Relaxed structures: ScPdNiSi3

In ScPdNiSi3, one Pd atom in 8 was replaced by Ag, In or Pt. All runs used one cell of 48 atoms, in which the atoms and the lattice relaxed.

ScPdNiSi3 (C2/m), relaxed in r2SCAN:
{"group": "C2/m", "cell": {"a": 5.449, "b": 5.446, "c": 12.392, "beta": 102.7}, "sites": [["Ni", "4i", 0.0959, 0.5, 0.1917], ["Pd", "4h", 0, 0.25, 0.5], ["Sc", "4i", 0.144, 0, 0.2882], ["Si", "4i", 0.1869, 0.5, 0.3738], ["Si", "8j", 0.201, 0.2499, 0.9023]]}

ScPdNiSi3 (C2/m), relaxed in PBEsol:
{"group": "C2/m", "cell": {"a": 5.414, "b": 5.412, "c": 12.367, "beta": 102.64}, "sites": [["Ni", "4i", 0.0962, 0.5, 0.1924], ["Pd", "4h", 0, 0.25, 0.5], ["Sc", "4i", 0.1442, 0, 0.2887], ["Si", "4i", 0.1869, 0.5, 0.3739], ["Si", "8j", 0.201, 0.25, 0.9023]]}

Ag substituting for Pd in ScPdNiSi3 (C2/m), 1 in 8, relaxed in r2SCAN:
{"group": "C2", "cell": {"a": 10.917, "b": 10.911, "c": 12.415, "beta": 102.7}, "sites": [["Ag", "2b", 0, 0.375, 0.5], ["Ni", "4c", 0.0476, 0.2499, 0.1901], ["Ni", "4c", 0.0479, 0.7499, 0.1918], ["Ni", "4c", 0.202, 0, 0.8081], ["Ni", "4c", 0.2026, 0.5002, 0.81], ["Pd", "2b", 0, 0.1259, 0.5], ["Pd", "2b", 0, 0.6241, 0.5], ["Pd", "2b", 0, 0.875, 0.5], ["Pd", "4c", 0.2491, 0.375, 0.5], ["Pd", "4c", 0.2496, 0.625, 0.4985], ["Sc", "4c", 0.0711, 0.9992, 0.2877], ["Sc", "4c", 0.0716, 0.4998, 0.2872], ["Sc", "4c", 0.1774, 0.7508, 0.7124], ["Sc", "4c", 0.1781, 0.2502, 0.7127], ["Si", "4c", 0.0932, 0.7504, 0.3744], ["Si", "4c", 0.0968, 0.246, 0.3711], ["Si", "4c", 0.1004, 0.6252, 0.9027], ["Si", "4c", 0.1005, 0.875, 0.9024], ["Si", "4c", 0.1007, 0.3751, 0.9028], ["Si", "4c", 0.1007, 0.1247, 0.9022], ["Si", "4c", 0.1491, 0.8747, 0.0974], ["Si", "4c", 0.1494, 0.1251, 0.097], ["Si", "4c", 0.1495, 0.6251, 0.0979], ["Si", "4c", 0.1498, 0.3752, 0.0977], ["Si", "4c", 0.1559, 0.9995, 0.6255], ["Si", "4c", 0.1612, 0.504, 0.629]]}

Ag substituting for Pd in ScPdNiSi3 (C2/m), 1 in 8, relaxed in PBEsol:
{"group": "C2", "cell": {"a": 10.848, "b": 10.844, "c": 12.387, "beta": 102.64}, "sites": [["Ag", "2b", 0, 0.375, 0.5], ["Ni", "4c", 0.0478, 0.2499, 0.1909], ["Ni", "4c", 0.0481, 0.7499, 0.1925], ["Ni", "4c", 0.2018, 0, 0.8074], ["Ni", "4c", 0.2023, 0.5001, 0.8092], ["Pd", "2b", 0, 0.1258, 0.5], ["Pd", "2b", 0, 0.6242, 0.5], ["Pd", "2b", 0, 0.875, 0.5], ["Pd", "4c", 0.2492, 0.375, 0.5], ["Pd", "4c", 0.2496, 0.625, 0.4987], ["Sc", "4c", 0.0712, 0.9992, 0.288], ["Sc", "4c", 0.0717, 0.4999, 0.2876], ["Sc", "4c", 0.1773, 0.7508, 0.712], ["Sc", "4c", 0.178, 0.2502, 0.7124], ["Si", "4c", 0.0931, 0.7505, 0.3744], ["Si", "4c", 0.0967, 0.2462, 0.3714], ["Si", "4c", 0.1004, 0.6253, 0.9027], ["Si", "4c", 0.1005, 0.8749, 0.9023], ["Si", "4c", 0.1006, 0.375, 0.9027], ["Si", "4c", 0.1008, 0.1248, 0.9022], ["Si", "4c", 0.1492, 0.8747, 0.0975], ["Si", "4c", 0.1494, 0.1251, 0.0971], ["Si", "4c", 0.1496, 0.625, 0.0979], ["Si", "4c", 0.1497, 0.3752, 0.0977], ["Si", "4c", 0.1559, 0.9995, 0.6255], ["Si", "4c", 0.161, 0.5038, 0.6287]]}

In substituting for Pd in ScPdNiSi3 (C2/m), 1 in 8, relaxed in r2SCAN:
{"group": "C2", "cell": {"a": 10.939, "b": 10.936, "c": 12.45, "beta": 102.69}, "sites": [["In", "2b", 0, 0.375, 0.5], ["Ni", "4c", 0.0472, 0.2499, 0.1882], ["Ni", "4c", 0.0476, 0.7501, 0.1917], ["Ni", "4c", 0.202, 0.9998, 0.8081], ["Ni", "4c", 0.2032, 0.5004, 0.8119], ["Pd", "2b", 0, 0.1272, 0.5], ["Pd", "2b", 0, 0.6228, 0.5], ["Pd", "2b", 0, 0.875, 0.5], ["Pd", "4c", 0.2479, 0.375, 0.5001], ["Pd", "4c", 0.249, 0.625, 0.496], ["Sc", "4c", 0.0693, 0.9975, 0.2868], ["Sc", "4c", 0.0709, 0.4996, 0.285], ["Sc", "4c", 0.1758, 0.7524, 0.7133], ["Sc", "4c", 0.1783, 0.2504, 0.715], ["Si", "4c", 0.0932, 0.7504, 0.3747], ["Si", "4c", 0.1002, 0.6254, 0.9034], ["Si", "4c", 0.1006, 0.8751, 0.9028], ["Si", "4c", 0.1009, 0.2411, 0.3676], ["Si", "4c", 0.1009, 0.3752, 0.9035], ["Si", "4c", 0.101, 0.1242, 0.9023], ["Si", "4c", 0.1488, 0.8743, 0.0971], ["Si", "4c", 0.1491, 0.1251, 0.096], ["Si", "4c", 0.1495, 0.6252, 0.0981], ["Si", "4c", 0.1502, 0.3754, 0.0974], ["Si", "4c", 0.1559, 0.9995, 0.6252], ["Si", "4c", 0.167, 0.5089, 0.6325]]}

In substituting for Pd in ScPdNiSi3 (C2/m), 1 in 8, relaxed in PBEsol:
{"group": "C2", "cell": {"a": 10.874, "b": 10.871, "c": 12.419, "beta": 102.64}, "sites": [["In", "2b", 0, 0.375, 0.5], ["Ni", "4c", 0.0473, 0.2498, 0.189], ["Ni", "4c", 0.0477, 0.75, 0.1924], ["Ni", "4c", 0.2018, 0.9998, 0.8074], ["Ni", "4c", 0.2029, 0.5002, 0.8112], ["Pd", "2b", 0, 0.1269, 0.5], ["Pd", "2b", 0, 0.6231, 0.5], ["Pd", "2b", 0, 0.8749, 0.5], ["Pd", "4c", 0.2481, 0.375, 0.5001], ["Pd", "4c", 0.2489, 0.625, 0.4957], ["Sc", "4c", 0.0693, 0.9976, 0.2869], ["Sc", "4c", 0.0709, 0.4995, 0.2855], ["Sc", "4c", 0.1759, 0.7524, 0.7132], ["Sc", "4c", 0.1781, 0.2506, 0.7145], ["Si", "4c", 0.093, 0.7507, 0.3747], ["Si", "4c", 0.1002, 0.6255, 0.9034], ["Si", "4c", 0.1005, 0.8752, 0.9027], ["Si", "4c", 0.1007, 0.3752, 0.9035], ["Si", "4c", 0.1011, 0.1242, 0.9022], ["Si", "4c", 0.1014, 0.2407, 0.3679], ["Si", "4c", 0.1488, 0.8743, 0.0972], ["Si", "4c", 0.1492, 0.1251, 0.0962], ["Si", "4c", 0.1497, 0.6252, 0.0983], ["Si", "4c", 0.15, 0.3755, 0.0976], ["Si", "4c", 0.1556, 0.9993, 0.6251], ["Si", "4c", 0.1674, 0.5093, 0.6322]]}

Pt substituting for Pd in ScPdNiSi3 (C2/m), 1 in 8, relaxed in r2SCAN:
{"group": "C2", "cell": {"a": 10.902, "b": 10.897, "c": 12.383, "beta": 102.71}, "sites": [["Ni", "4c", 0.0478, 0.75, 0.1914], ["Ni", "4c", 0.048, 0.25, 0.192], ["Ni", "4c", 0.202, 0.5, 0.8079], ["Ni", "4c", 0.2022, 0, 0.8086], ["Pd", "2b", 0, 0.1239, 0.5], ["Pd", "2b", 0, 0.6261, 0.5], ["Pd", "2b", 0, 0.875, 0.5], ["Pd", "4c", 0.2489, 0.875, 0.5], ["Pd", "4c", 0.2499, 0.125, 0.4998], ["Pt", "2b", 0, 0.375, 0.5], ["Sc", "4c", 0.0718, 0.9998, 0.2882], ["Sc", "4c", 0.0719, 0.4998, 0.2886], ["Sc", "4c", 0.1777, 0.2501, 0.7114], ["Sc", "4c", 0.1778, 0.7502, 0.7118], ["Si", "4c", 0.0933, 0.2503, 0.3742], ["Si", "4c", 0.0938, 0.7496, 0.3733], ["Si", "4c", 0.1004, 0.3751, 0.9021], ["Si", "4c", 0.1004, 0.125, 0.9024], ["Si", "4c", 0.1005, 0.6248, 0.9023], ["Si", "4c", 0.1005, 0.8751, 0.9024], ["Si", "4c", 0.1494, 0.3749, 0.0976], ["Si", "4c", 0.1495, 0.6251, 0.0977], ["Si", "4c", 0.1495, 0.1251, 0.0979], ["Si", "4c", 0.1496, 0.875, 0.0978], ["Si", "4c", 0.1561, 0.4997, 0.6257], ["Si", "4c", 0.1571, 0.0004, 0.6267]]}

Pt substituting for Pd in ScPdNiSi3 (C2/m), 1 in 8, relaxed in PBEsol:
{"group": "C2", "cell": {"a": 10.836, "b": 10.833, "c": 12.355, "beta": 102.66}, "sites": [["Ni", "4c", 0.048, 0.7501, 0.1922], ["Ni", "4c", 0.0482, 0.25, 0.1926], ["Ni", "4c", 0.2019, 0.5, 0.8073], ["Ni", "4c", 0.202, 0, 0.8079], ["Pd", "2b", 0, 0.124, 0.5], ["Pd", "2b", 0, 0.626, 0.5], ["Pd", "2b", 0, 0.875, 0.5], ["Pd", "4c", 0.249, 0.875, 0.5], ["Pd", "4c", 0.25, 0.125, 0.4999], ["Pt", "2b", 0, 0.375, 0.5], ["Sc", "4c", 0.0719, 0.9998, 0.2886], ["Sc", "4c", 0.072, 0.4998, 0.289], ["Sc", "4c", 0.1775, 0.2502, 0.711], ["Sc", "4c", 0.1777, 0.7502, 0.7114], ["Si", "4c", 0.0935, 0.2501, 0.3742], ["Si", "4c", 0.0937, 0.7497, 0.3735], ["Si", "4c", 0.1004, 0.125, 0.9023], ["Si", "4c", 0.1005, 0.6249, 0.9022], ["Si", "4c", 0.1005, 0.375, 0.902], ["Si", "4c", 0.1006, 0.875, 0.9023], ["Si", "4c", 0.1494, 0.625, 0.0978], ["Si", "4c", 0.1495, 0.3749, 0.0977], ["Si", "4c", 0.1495, 0.125, 0.0979], ["Si", "4c", 0.1496, 0.8749, 0.0979], ["Si", "4c", 0.1564, 0.5, 0.6258], ["Si", "4c", 0.157, 0.0004, 0.6265]]}
